Relaxed point defects in Zn2SnGeN4 (I-4)

Each is one defect in a periodic cell, named by the atoms that it adds and removes. Nearby atoms may have rearranged, and its site needn't be the most stable one. Unless it was free, the lattice is the bulk crystal's, which may come from another functional.

N in place of one Zn atom (Ge10N41Sn10Zn19, charge -3), loosely relaxed in r2SCAN:
80
Lattice="4.6466 0 9.166 -9.2932 4.6466 0 -4.6466 -9.2932 0" pbc="T T T"
Zn -4.7 -4.625 0.01
Sn -2.334 -2.367 0.017
Sn -7.01 -2.325 0.016
Zn -9.361 -0.009 0.013
Zn -0.009 -0.013 0.019
Sn -6.949 -7.028 0.068
Sn -11.731 -2.345 0.124
N -3.07 -5.204 0.842
N -1.385 0.841 1.112
N -8.082 -5.748 1.215
N -10.461 -3.61 1.185
N -5.937 -3.588 1.23
N -3.511 -1.18 1.233
N -8.091 -1.064 1.228
N -5.877 1.055 1.211
N -8.011 3.593 1.196
N -1.066 -3.403 1.278
N -3.878 -7.126 1.918
Ge -7.02 -4.664 2.329
Ge -2.237 -4.509 2.275
Zn -4.689 -2.388 2.306
Zn -9.337 -2.323 2.281
Ge -2.37 -0.094 2.306
Ge -6.978 -0.003 2.305
Zn -4.62 2.278 2.292
Ge -11.576 -4.666 2.355
Zn 0.069 -2.197 2.355
N -3.294 -7.586 2.9
N -1.226 -5.681 3.367
N -8.113 -3.51 3.373
N -3.403 -3.544 3.405
N -5.924 -1.127 3.387
N -1.28 -1.109 3.437
N -3.434 1.039 3.383
N -8.011 1.114 3.403
N -5.816 3.471 3.4
N -6.061 -5.688 3.479
Sn -4.683 -4.696 4.537
Sn 0.148 0.089 4.468
Zn -2.339 -6.869 4.602
Sn -9.278 -4.667 4.606
Sn 0.021 -4.617 4.604
Zn -6.993 -2.357 4.603
Zn -2.327 -2.314 4.623
Sn -4.672 -0.034 4.607
Zn -6.971 2.344 4.64
Zn -2.313 2.258 4.577
N -1.142 -8.038 5.762
N -8.21 -5.925 5.827
N -3.583 -5.885 5.817
N -5.746 -3.421 5.796
N -1.121 -3.422 5.823
N -8.213 -1.256 5.81
N -3.578 -1.274 5.823
N 1.07 -1.274 5.83
N -5.764 1.205 5.827
N -1.128 1.194 5.813
Ge -4.679 -7.014 6.864
Ge -0.024 -6.984 6.881
Zn -6.976 -4.655 6.883
Zn -2.341 -4.67 6.894
Ge -4.681 -2.351 6.903
Ge -0.016 -2.316 6.881
Zn -2.33 -0.021 6.865
Zn 2.28 -0.021 6.874
Ge -4.671 2.296 6.895
Zn -6.981 -0.047 6.953
N -8.24 -3.439 7.932
N 1.045 -3.416 7.935
N -5.751 3.397 7.946
N -5.73 -5.89 7.951
N -1.098 -5.899 7.982
N -3.566 -3.446 7.955
N -5.745 -1.292 7.99
N -1.111 -1.238 7.973
N -3.592 1.189 7.962
N 1.061 1.225 7.961
Zn -4.648 -4.677 9.159
Zn 0.011 -0.03 9.164
Sn -2.336 2.302 9.157

N in place of one Zn atom (Ge10N41Sn10Zn19, charge +2, atomic moments summing to 0.7 μB), loosely relaxed in r2SCAN:
80
Lattice="4.6466 0 9.166 -9.2932 4.6466 0 -4.6466 -9.2932 0" pbc="T T T"
Sn -2.328 -2.336 0.016
Zn -9.314 -0.016 0.013
Sn -6.961 2.298 0.009
Sn -11.677 -2.387 0.051
N -5.901 -3.497 1.14
N -1.371 0.833 1.057
N -8.063 -5.753 1.189
N -10.517 -3.568 1.245
N -1.269 -3.623 1.224
N -8.093 -1.068 1.236
N -3.436 -1.093 1.219
N -5.86 1.05 1.212
N -8.054 3.539 1.223
N -3.519 -5.781 1.536
N -4.801 -5.974 1.788
Ge -7.013 -4.591 2.159
Ge -11.613 -4.678 2.326
Zn -9.29 -2.321 2.305
Zn -4.673 -2.319 2.289
Ge -6.973 0.003 2.299
Zn -9.28 2.312 2.307
Zn -4.64 2.284 2.283
Ge -2.356 -0.088 2.366
Ge -2.258 -4.569 2.47
N -5.434 -5.596 2.889
N -3.325 -8.226 3.385
N -1.209 -5.746 3.433
N -7.986 -3.615 3.382
N -3.372 -3.445 3.43
N -5.901 -1.115 3.365
N -1.226 -1.124 3.407
N -8.04 1.099 3.384
N -3.398 1.076 3.392
N -5.848 3.488 3.35
Sn 0.064 0.026 4.543
Zn -2.31 -7.024 4.572
Sn -9.292 -4.693 4.571
Sn -4.543 -4.622 4.616
Zn -6.957 -2.343 4.577
Sn -9.245 0.007 4.634
Sn -4.694 -0.026 4.607
Zn -6.961 2.326 4.588
Zn -2.287 -2.27 4.676
Zn -2.447 2.107 4.767
N -8.182 -5.917 5.803
N -3.517 -5.919 5.798
N -10.357 -3.436 5.795
N -5.756 -3.444 5.782
N -1.085 -3.406 5.83
N -8.159 -1.277 5.806
N -3.59 -1.246 5.84
N 1.114 -1.247 5.795
N -5.763 1.234 5.817
N -1.06 1.236 5.788
Ge -4.635 -6.974 6.885
Zn -6.966 -4.677 6.885
Zn -2.331 -4.643 6.871
Ge -9.272 -2.357 6.856
Ge -4.69 -2.343 6.901
Ge 0.013 -2.294 6.865
Zn -6.972 -0.018 6.894
Zn -2.323 -0.002 6.88
Zn 2.331 -0.016 6.868
Ge -4.653 2.29 6.893
N -1.07 -5.9 7.92
N -1.065 -1.193 7.937
N 1.091 1.214 7.947
N -5.72 -5.886 7.961
N -8.234 -3.456 7.976
N -3.584 -3.427 7.958
N 1.08 -3.424 7.958
N -5.787 -1.257 8.015
N -3.575 1.196 7.969
N -5.727 3.391 7.963
Zn -0.19 -4.507 8.97
Sn -2.309 -6.973 9.142
Sn -2.369 -2.237 9.117
Zn -4.67 -4.646 9.159
Zn 0.012 0.003 9.162
Zn -4.614 4.567 9.163

N in place of one Zn atom (Ge10N41Sn10Zn19, charge -2, atomic moments summing to 0.7 μB), loosely relaxed in r2SCAN:
80
Lattice="4.6466 0 9.166 -9.2932 4.6466 0 -4.6466 -9.2932 0" pbc="T T T"
Zn -9.326 -4.669 0.022
Sn -11.614 -2.329 0.008
Sn -6.99 -2.326 0.005
Zn -9.278 4.594 0.003
Sn -6.952 -7.03 0.064
N -3.139 -5.38 0.897
N -1.35 0.84 1.092
N -8.087 -5.747 1.212
N -10.552 -3.584 1.241
N -5.925 -3.596 1.214
N -1.11 -3.468 1.237
N -3.485 -1.185 1.231
N -8.082 -1.076 1.218
N -5.861 1.03 1.204
N -8.014 3.541 1.187
N -4.348 -6.835 2.234
Ge -7.039 -4.638 2.317
Ge -2.252 -4.558 2.257
Zn -4.688 -2.388 2.298
Zn -9.347 -2.314 2.283
Ge -2.335 -0.102 2.29
Ge -6.965 -0.02 2.298
Zn -4.611 2.255 2.291
Zn -9.232 2.381 2.31
Ge -11.641 -4.719 2.407
N -3.671 -7.139 3.096
N -1.226 -5.691 3.374
N -3.401 -3.567 3.379
N -8.132 -3.495 3.363
N -5.914 -1.138 3.384
N -1.226 -1.128 3.408
N -3.395 1.024 3.37
N -8.006 1.097 3.389
N -5.807 3.439 3.383
N -6.112 -5.619 3.524
Sn 0.159 0.048 4.473
Sn -9.276 -4.686 4.584
Sn -4.693 -4.661 4.56
Zn -6.995 -2.354 4.596
Zn -2.301 -2.34 4.585
Sn -9.255 0.025 4.599
Sn -4.647 -0.046 4.584
Zn -6.933 2.301 4.625
Zn -2.315 2.258 4.578
Zn -2.226 -6.801 4.713
N -1.117 -8.065 5.778
N -8.204 -5.923 5.82
N -3.581 -5.871 5.815
N -5.748 -3.402 5.808
N -1.109 -3.431 5.815
N -8.208 -1.263 5.813
N -3.537 -1.287 5.786
N 1.098 -1.287 5.793
N -5.736 1.184 5.811
N -1.094 1.194 5.784
Zn -2.305 -0.03 6.84
Ge -4.66 -7.015 6.863
Ge -0.01 -6.99 6.893
Zn -6.969 -4.673 6.874
Zn -2.337 -4.66 6.915
Ge -4.639 -2.342 6.874
Ge -0.004 -2.322 6.864
Zn -6.973 -0.028 6.92
Zn 2.296 -0.033 6.883
Ge -4.65 2.281 6.878
N -5.718 -5.894 7.947
N 1.059 -3.423 7.929
N -5.693 -1.253 7.948
N -3.561 1.179 7.939
N -5.733 3.378 7.935
N -1.098 -5.909 7.977
N -8.221 -3.442 7.96
N -3.58 -3.442 7.973
N -1.09 -1.244 7.957
N 1.073 1.214 7.959
Zn -0.041 -4.632 9.153
Sn 2.318 -2.361 9.164
Zn -4.661 0.001 9.165
Zn 0.024 -0.044 9.165
Sn -2.307 2.283 9.151

N in place of one Ge atom (Ge9N41Sn10Zn20, charge +1), loosely relaxed in r2SCAN:
80
Lattice="4.6466 0 9.166 -9.2932 4.6466 0 -4.6466 -9.2932 0" pbc="T T T"
Zn -4.65 -4.671 0.001
Sn -6.971 -2.334 0.021
Sn -2.349 -2.33 0.011
Zn -9.299 0.014 0.022
N -5.931 -8.213 1.138
N -8.024 3.55 1.147
N -8.075 -5.736 1.205
N -3.418 -5.745 1.204
N -10.494 -3.623 1.161
N -5.865 -3.589 1.221
N -1.246 -3.564 1.247
N -8.076 -1.08 1.225
N -3.447 -1.048 1.205
N -5.854 1.072 1.211
Zn -4.675 -6.985 2.241
Ge -11.609 -4.667 2.267
Ge -6.965 -4.669 2.295
Ge -2.341 -4.675 2.312
Zn -9.302 -2.352 2.293
Zn -4.65 -2.343 2.321
Ge -6.968 0 2.295
Ge -2.332 0.023 2.291
Zn -9.279 2.341 2.289
Zn -4.64 2.319 2.31
N -3.41 -8.199 3.339
N -5.892 -5.781 3.376
N -1.288 -5.793 3.409
N -8.038 -3.565 3.376
N -3.416 -3.608 3.437
N -5.881 -1.093 3.377
N -1.232 -1.045 3.399
N -8.061 1.09 3.37
N -3.361 1.124 3.423
N -5.904 3.535 3.372
Zn -2.363 -7.026 4.629
Sn -9.297 -4.66 4.577
Zn -6.951 -2.333 4.578
Zn -2.318 -2.323 4.583
Sn -9.298 -0.029 4.582
Sn -4.644 0.013 4.597
Sn 0.014 0.07 4.64
Zn -6.991 2.316 4.582
Zn -6.938 -6.945 4.655
Sn -4.669 -4.736 4.655
N -1.1 -8.066 5.803
N -8.204 -5.896 5.813
N -5.717 -3.397 5.804
N -1.132 -3.447 5.798
N -8.184 -1.269 5.792
N 1.062 -1.264 5.793
N -3.511 -1.214 5.806
N -5.761 1.253 5.8
N -3.741 -6.136 6.001
N -0.907 1.459 6.009
Zn -6.931 -4.675 6.83
Zn 2.275 0.005 6.828
N -4.65 -6.988 6.855
Zn -2.344 -4.698 6.913
Ge -9.272 -2.353 6.871
Ge -0.026 -2.357 6.872
Ge -4.619 -2.305 6.876
Zn -6.974 -0.008 6.879
Zn -2.305 0.034 6.927
Ge -4.677 2.333 6.885
N -5.51 -6.06 7.739
N 0.863 1.381 7.742
N -1.069 -5.902 7.943
N -8.181 -3.461 7.939
N -3.554 -3.428 7.942
N -1.089 -1.239 7.949
N 1.062 -3.438 7.956
N -5.706 -1.217 7.957
N -3.583 1.237 7.957
N -5.773 3.44 7.951
Sn -2.405 -6.963 9.08
Zn -4.609 -4.694 9.1
Zn -0.032 0.016 9.115
Sn -2.243 2.299 9.093
Zn -4.651 4.638 9.15
Sn -6.953 -2.335 9.153

N in place of one Ge atom (Ge9N41Sn10Zn20, charge -1), loosely relaxed in r2SCAN:
80
Lattice="4.6466 0 9.166 -9.2932 4.6466 0 -4.6466 -9.2932 0" pbc="T T T"
Sn -2.319 -2.297 0.022
Zn -9.29 0.039 0.001
Zn -9.277 4.637 0.003
Zn -4.602 -0.06 0.06
N -10.499 -3.619 1.14
N -7.986 3.534 1.135
N -8.08 -5.736 1.154
N -3.406 -5.712 1.205
N -1.207 -3.553 1.24
N -5.89 -3.548 1.192
N -8.094 -1.07 1.213
N -5.863 1.064 1.205
N -5.789 -8.226 1.273
N -3.38 -1.132 1.335
Ge -7.007 -4.64 2.239
Zn -4.632 -6.948 2.305
Ge -11.606 -4.664 2.26
Ge -2.327 -4.633 2.305
Zn -9.332 -2.33 2.278
Zn -4.66 -2.342 2.323
Ge -6.987 0.016 2.28
Ge -2.263 0.006 2.335
Zn -4.627 2.32 2.272
Zn -9.262 2.369 2.3
N -5.918 -5.704 3.317
N -8.074 -3.538 3.345
N -3.365 -8.196 3.37
N -1.3 -5.768 3.415
N -3.399 -3.544 3.397
N -5.907 -1.08 3.361
N -8.065 1.1 3.377
N -3.37 1.121 3.386
N -5.895 3.532 3.352
N -1.176 -1.037 3.474
Zn -6.971 -6.891 4.567
Sn -4.679 -4.662 4.599
Sn -9.328 -4.628 4.563
Sn -0.026 -4.644 4.592
Zn -7 -2.3 4.555
Zn -2.306 -2.312 4.593
Sn -4.64 0.014 4.563
Zn -6.982 2.331 4.58
Zn -2.401 -6.983 4.669
Sn 0.045 0.126 4.708
N -1.11 -8.04 5.801
N -8.229 -5.868 5.77
N -1.144 -3.44 5.833
N -5.759 -3.327 5.759
N 1.092 -1.267 5.803
N -8.207 -1.236 5.799
N -3.513 -1.196 5.795
N -5.746 1.248 5.783
N -1.004 1.573 5.883
N -3.847 -6.069 5.955
N -4.815 -6.813 6.69
Zn -6.975 -4.62 6.798
Ge -4.647 -2.281 6.848
Ge -0.015 -6.965 6.88
Zn -2.408 -4.731 6.926
Ge -0.015 -2.334 6.886
Zn -6.978 0.018 6.874
Zn 2.357 -0.041 6.928
Zn -2.244 0.067 6.879
Ge -4.627 2.308 6.864
N -5.621 -5.968 7.62
N -8.208 -3.423 7.937
N -3.596 -3.408 7.923
N -3.531 1.212 7.93
N -1.098 -5.888 7.971
N 1.077 -3.414 7.973
N -5.717 -1.194 7.953
N -1.088 -1.224 7.955
N -5.662 3.37 7.976
N 1.227 0.932 8.121
Zn -4.631 -4.734 9.034
Sn -2.192 2.306 9.045
Sn -2.343 -7.085 9.15
Sn -6.963 -2.32 9.148
Sn -2.353 -2.312 9.149
Zn -0.018 -4.651 9.165

N in place of one Ge atom (Ge9N41Sn10Zn20, charge -3), loosely relaxed in r2SCAN:
80
Lattice="4.6466 0 9.166 -9.2932 4.6466 0 -4.6466 -9.2932 0" pbc="T T T"
Zn -4.633 -9.266 0.025
Zn -9.272 -4.658 0.021
Zn -4.631 -4.653 0.031
Sn -6.981 -2.394 0.034
Sn -11.613 -2.347 0.018
Sn -2.299 -2.288 0.003
Zn -9.29 0.011 0.009
Zn -4.682 -0.068 0.084
N -5.816 -8.168 1.249
N -8.01 -5.704 1.218
N -3.391 -5.709 1.23
N -1.212 -3.547 1.208
N -8.042 -1.066 1.199
N -3.383 -1.045 1.235
N -5.862 1.104 1.191
N -8.045 3.54 1.196
N -5.838 -3.568 1.259
N -10.491 -3.521 1.268
Zn -4.591 2.342 2.249
Zn -4.635 -6.948 2.311
Ge -11.597 -4.669 2.261
Ge -6.933 -4.676 2.321
Ge -2.313 -4.618 2.305
Zn -9.263 -2.303 2.301
Zn -4.624 -2.316 2.319
Ge -6.956 0.034 2.262
Ge -2.253 0.052 2.298
Zn -9.253 2.342 2.269
N -1.192 -5.715 3.33
N -3.346 -8.206 3.364
N -5.861 -5.743 3.431
N -8.011 -3.528 3.377
N -3.403 -3.523 3.364
N -5.879 -1.062 3.353
N -1.22 -1.099 3.378
N -8.032 1.101 3.36
N -3.359 1.12 3.398
N -5.858 3.541 3.36
Zn -6.933 2.303 4.55
Zn -2.325 -6.929 4.577
Sn -9.281 -4.62 4.573
Sn -0.002 -4.626 4.584
Zn -6.949 -2.3 4.575
Zn -2.309 -2.331 4.574
Sn -4.621 0.012 4.575
Sn 0.079 -0.02 4.572
Zn -6.93 -6.94 4.659
Sn -4.57 -4.709 4.689
N -8.212 -5.881 5.792
N -3.387 -5.86 5.762
N -10.364 -3.368 5.783
N -5.746 -3.368 5.758
N -1.078 -3.375 5.793
N -3.574 -1.28 5.782
N 1.14 -1.318 5.762
N -8.184 -1.224 5.783
N -1.12 1.135 5.788
N -5.736 1.24 5.795
Zn 2.281 0.08 6.814
Ge -0.022 -6.908 6.897
Zn -2.342 -4.679 6.875
Zn -6.98 -4.597 6.88
Ge -4.67 -2.35 6.882
Ge 0.018 -2.341 6.879
Zn -6.966 -0.002 6.885
Ge -4.657 2.343 6.877
Zn -2.437 -0.128 6.953
N -0.683 1.245 7.118
N 0.455 0.818 7.515
N -5.741 3.475 7.932
N -1.039 -5.793 7.983
N -5.81 -5.584 8.02
N -8.247 -3.371 7.954
N -3.573 -3.413 7.956
N 1.11 -3.412 7.975
N -1.1 -1.324 7.992
N -5.725 -1.227 7.969
N -3.6 1.232 7.953
Sn -2.438 -7.06 9.002
Sn -2.207 2.373 9.015

N in place of one Ge atom (Ge9N41Sn10Zn20, charge -2, atomic moments summing to 0.7 μB), loosely relaxed in r2SCAN:
80
Lattice="4.6466 0 9.166 -9.2932 4.6466 0 -4.6466 -9.2932 0" pbc="T T T"
Zn -4.639 -9.277 0.005
Zn -4.657 -4.67 0.011
Zn -9.293 -4.61 0.014
Sn -6.978 -2.374 0.027
Sn -11.614 -2.346 0.004
Sn -2.314 -2.312 0.002
Zn -9.284 0.012 0.006
Zn -4.703 -0.104 0.093
N -5.932 -8.17 1.139
N -8.062 -5.706 1.22
N -3.415 -5.719 1.208
N -5.858 -3.59 1.242
N -1.217 -3.555 1.208
N -8.041 -1.064 1.203
N -3.4 -1.07 1.239
N -5.851 1.102 1.2
N -8.061 3.546 1.191
N -10.504 -3.515 1.269
Zn -4.675 -6.966 2.26
Ge -11.612 -4.663 2.256
Ge -6.941 -4.687 2.322
Ge -2.328 -4.632 2.292
Zn -9.266 -2.304 2.297
Zn -4.645 -2.337 2.32
Ge -6.958 0.035 2.269
Ge -2.293 0.045 2.291
Zn -9.263 2.345 2.27
Zn -4.616 2.335 2.288
N -3.39 -8.195 3.333
N -1.205 -5.724 3.321
N -5.871 -5.773 3.421
N -8.02 -3.545 3.37
N -3.408 -3.53 3.354
N -5.884 -1.068 3.355
N -1.223 -1.062 3.377
N -8.04 1.103 3.361
N -3.343 1.129 3.428
N -5.88 3.547 3.364
Zn -2.335 -6.936 4.562
Sn -9.275 -4.643 4.571
Sn -0.016 -4.63 4.571
Zn -6.959 -2.306 4.573
Zn -2.318 -2.325 4.557
Sn -4.627 0.005 4.58
Sn 0.079 -0.002 4.591
Zn -6.937 2.294 4.554
Zn -6.887 -6.963 4.716
Sn -4.575 -4.714 4.673
N -3.393 -5.863 5.748
N -5.741 -3.366 5.749
N -8.197 -5.894 5.799
N -10.377 -3.392 5.769
N -1.082 -3.367 5.779
N -3.554 -1.264 5.786
N 1.133 -1.317 5.765
N -8.204 -1.229 5.782
N -5.735 1.237 5.801
N -0.971 1.149 5.964
Zn -2.36 -4.65 6.83
Zn 2.324 -0.006 6.77
Ge -0.031 -6.935 6.873
Zn -6.971 -4.591 6.876
Ge -4.661 -2.341 6.872
Ge 0.013 -2.344 6.873
Zn -2.401 -0.101 6.948
Zn -6.97 -0.011 6.879
Ge -4.641 2.326 6.883
N -0.489 1.327 7.254
N 0.723 0.97 7.658
N -8.257 -3.375 7.947
N -5.741 3.447 7.936
N -1.097 -5.835 7.951
N -5.802 -5.574 8.02
N -3.562 -3.403 7.95
N 1.087 -3.432 7.969
N -1.083 -1.299 7.983
N -5.721 -1.225 7.962
N -3.567 1.23 7.959
Sn -2.504 -6.972 9.001
Sn -2.192 2.385 9.03

N in place of one Ge atom (Ge9N41Sn10Zn20, charge +2, atomic moments summing to 0.7 μB), loosely relaxed in r2SCAN:
80
Lattice="4.6466 0 9.166 -9.2932 4.6466 0 -4.6466 -9.2932 0" pbc="T T T"
Zn -4.654 -4.673 0.003
Sn -6.983 -2.363 0.015
Sn -2.332 -2.326 0.007
Zn -9.311 -0.019 0.017
Sn -7.003 2.271 0.036
Zn -4.712 -0.079 0.064
N -5.938 -8.196 1.141
N -8.099 -5.741 1.228
N -3.411 -5.732 1.2
N -10.518 -3.633 1.16
N -5.872 -3.599 1.22
N -1.205 -3.544 1.214
N -8.064 -1.085 1.205
N -3.415 -1.044 1.215
N -5.861 1.064 1.231
N -8.078 3.573 1.186
Zn -4.666 -6.968 2.241
Ge -11.621 -4.663 2.284
Ge -6.972 -4.672 2.304
Ge -2.309 -4.645 2.269
Zn -9.285 -2.362 2.263
Zn -4.654 -2.321 2.286
Zn -0.004 -2.304 2.324
Ge -6.983 -0.021 2.312
Ge -2.32 0.04 2.307
Zn -4.649 2.313 2.336
N -3.412 -8.183 3.347
N -1.214 -5.758 3.321
N -3.378 -3.509 3.326
N -5.882 -5.777 3.385
N -8.047 -3.566 3.374
N -5.889 -1.11 3.379
N -1.218 -1.014 3.419
N -8.05 1.099 3.371
N -3.362 1.121 3.442
N -5.913 3.536 3.377
Zn -2.277 -6.995 4.521
Sn -4.627 -4.617 4.536
Zn -6.953 -6.919 4.645
Sn -9.303 -4.659 4.577
Zn -6.973 -2.338 4.589
Zn -2.303 -2.313 4.566
Sn -9.294 -0.016 4.576
Sn -4.654 -0.004 4.597
Zn -6.981 2.307 4.584
Sn 0.051 0.061 4.657
N -3.263 -5.71 5.579
N -1.114 -8.066 5.799
N -8.209 -5.907 5.811
N -5.74 -3.435 5.802
N -1.077 -3.38 5.777
N -8.202 -1.264 5.797
N -3.546 -1.265 5.794
N 1.098 -1.249 5.81
N -5.762 1.24 5.805
N -0.898 1.446 6.096
Zn -6.967 -4.678 6.804
Zn 2.328 -0.029 6.807
Zn -2.279 -4.613 6.863
Ge -9.29 -2.351 6.871
Ge -4.651 -2.345 6.878
Ge 0.004 -2.337 6.878
Zn -6.982 -0.014 6.88
Ge -4.679 2.323 6.878
Zn -2.416 -0.083 6.964
N -4.934 -7.309 7.193
N -5.545 -6.229 7.804
N 0.781 1.36 7.769
N -1.093 -5.905 7.947
N -8.192 -3.465 7.934
N -3.576 -3.461 7.95
N -3.578 1.221 7.947
N 1.064 -3.432 7.967
N -5.716 -1.234 7.952
N -1.089 -1.228 7.956
N -5.754 3.437 7.952
Zn -0.022 -9.279 9.149
Sn -2.416 -6.939 9.108
Zn -4.622 -4.698 9.14
Sn -6.97 -2.339 9.152

N in place of one Sn atom (Ge10N41Sn9Zn20, charge +1), loosely relaxed in r2SCAN:
80
Lattice="4.6466 0 9.166 -9.2932 4.6466 0 -4.6466 -9.2932 0" pbc="T T T"
Sn -6.932 -6.969 0.031
Zn -9.336 -4.677 0.017
Sn -11.66 -2.342 0.034
Sn -6.993 -2.297 0.008
Zn -4.637 0.017 0.043
Zn -0.009 -0.009 0
N -5.836 -8.22 1.247
N -8.068 -5.722 1.215
N -5.867 -3.551 1.196
N -1.259 -3.564 1.202
N -8.111 -1.067 1.224
N -3.399 -1.052 1.235
N -5.892 1.077 1.229
N -8.109 3.534 1.22
N -3.482 -5.748 1.253
N -10.643 -3.616 1.316
Ge -6.956 -4.636 2.288
Ge -2.356 -4.642 2.293
Zn -9.327 -2.343 2.3
Zn -4.644 -2.298 2.291
Ge -7.005 0.007 2.306
Zn -4.639 2.307 2.293
Zn -4.696 -7.017 2.408
Ge -11.716 -4.755 2.404
Zn -0.053 -2.29 2.364
Ge -2.268 -0.015 2.357
N -1.303 -5.777 3.379
N -5.886 -5.721 3.401
N -8.043 -3.544 3.359
N -3.4 -3.516 3.379
N -5.914 -1.094 3.364
N -1.192 -1.071 3.442
N -8.091 1.099 3.393
N -3.396 1.096 3.382
N -5.884 3.514 3.399
N -3.668 -8.448 3.784
Zn -2.22 2.223 4.543
Zn -2.333 -6.992 4.637
Sn -9.237 -4.686 4.574
Sn -0.05 -4.651 4.594
Sn -4.633 -4.61 4.602
Zn -6.981 -2.312 4.583
Zn -2.315 -2.235 4.564
Sn -4.689 0.025 4.575
Zn -7.05 2.38 4.561
N 0.214 0.149 4.782
N 0.884 -0.873 5.522
N -0.734 0.982 5.525
N -8.125 -5.963 5.764
N -3.514 -5.871 5.802
N -10.348 -3.419 5.766
N -5.763 -3.391 5.808
N -1.132 -3.355 5.786
N -8.21 -1.235 5.793
N -3.599 -1.228 5.794
N -5.809 1.294 5.775
Ge -4.534 -7.042 6.834
Ge -0.095 -2.183 6.795
Zn -2.296 -0.02 6.78
Zn 2.369 0.043 6.848
Ge -4.645 2.316 6.844
Zn -6.95 -4.68 6.865
Zn -2.322 -4.609 6.914
Ge -9.277 -2.331 6.874
Ge -4.687 -2.3 6.893
Zn -7.008 0.03 6.869
N 1.044 -3.284 7.847
N -5.7 -5.978 7.885
N -1.066 -5.869 7.949
N -8.212 -3.454 7.945
N -3.547 1.204 7.894
N -5.73 3.431 7.911
N -3.616 -3.411 7.985
N -5.78 -1.214 7.98
N -1.113 -1.151 7.961
N 1.139 1.188 7.97
Zn 0.001 -4.604 9.129
Sn 2.307 -2.29 9.153
Zn -4.667 0.016 9.157
Sn -2.334 2.299 9.157

N in place of one Sn atom (Ge10N41Sn9Zn20, charge -1), loosely relaxed in r2SCAN:
80
Lattice="4.6466 0 9.166 -9.2932 4.6466 0 -4.6466 -9.2932 0" pbc="T T T"
Zn -4.663 -4.672 0.047
Sn -11.639 -2.322 0.023
Sn -2.287 -2.324 0.004
Zn -9.266 0.025 0
Zn -4.624 -0.014 0.009
N -5.881 -8.14 1.15
N -8.108 -5.698 1.204
N -5.881 -3.547 1.222
N -8.091 -1.094 1.224
N -5.885 1.063 1.21
N -8.104 3.536 1.207
N -3.418 -5.722 1.267
N -10.644 -3.617 1.291
N -1.17 -3.525 1.28
N -3.335 -1.046 1.258
Zn -4.709 -6.936 2.311
Ge -7.002 -4.611 2.285
Ge -2.296 -4.629 2.315
Zn -9.339 -2.348 2.292
Zn -4.609 -2.3 2.283
Ge -6.987 -0.011 2.3
Ge -2.261 0.113 2.318
Zn -4.71 2.353 2.288
Ge -11.785 -4.692 2.398
Zn 0.023 -2.25 2.416
N -3.445 1.156 3.34
N -1.293 -5.799 3.402
N -5.898 -5.666 3.365
N -8.087 -3.542 3.382
N -3.312 -3.463 3.4
N -5.888 -1.109 3.363
N -8.06 1.069 3.397
N -5.963 3.541 3.4
N -3.794 -8.302 3.506
N -1.001 -0.697 3.572
N -0.108 0.162 4.342
Zn -6.934 -6.976 4.523
Zn -2.433 -7.071 4.578
Sn -9.324 -4.673 4.59
Sn -0.025 -4.672 4.606
Sn -4.611 -4.587 4.565
Zn -6.98 -2.32 4.581
Zn -2.15 -2.201 4.622
Sn -4.629 -0.002 4.566
Zn -7.033 2.316 4.654
N -0.921 1.071 5.377
N -1.114 -8.053 5.794
N -8.175 -5.922 5.764
N -3.543 -5.88 5.761
N -5.74 -3.382 5.796
N -1.08 -3.404 5.832
N -8.191 -1.254 5.81
N -3.524 -1.258 5.773
N -5.715 1.201 5.804
N 1.236 -1.366 5.945
Ge -4.615 -7.095 6.703
Zn -2.164 -0.047 6.724
Zn -6.96 -4.667 6.847
Zn 2.304 -0.059 6.839
Ge -0.011 -6.977 6.872
Zn -2.333 -4.637 6.873
Ge -4.637 -2.308 6.876
Ge 0.095 -2.332 6.895
Zn -6.968 0.007 6.9
Ge -4.613 2.282 6.863
N -5.72 -5.983 7.839
N -1.086 -5.866 7.949
N -8.205 -3.428 7.941
N -3.478 1.156 7.875
N 1.063 1.196 7.908
N -3.605 -3.436 7.975
N -5.714 -1.23 7.988
N -1.051 -1.24 7.964
N -5.637 3.384 7.982
N 1.089 -3.498 8.059
Sn -2.387 -6.944 9.116
Sn -2.326 2.3 9.139
Zn -0.003 -9.28 9.163
Zn -4.725 -4.68 9.151
Sn -2.327 -2.312 9.153
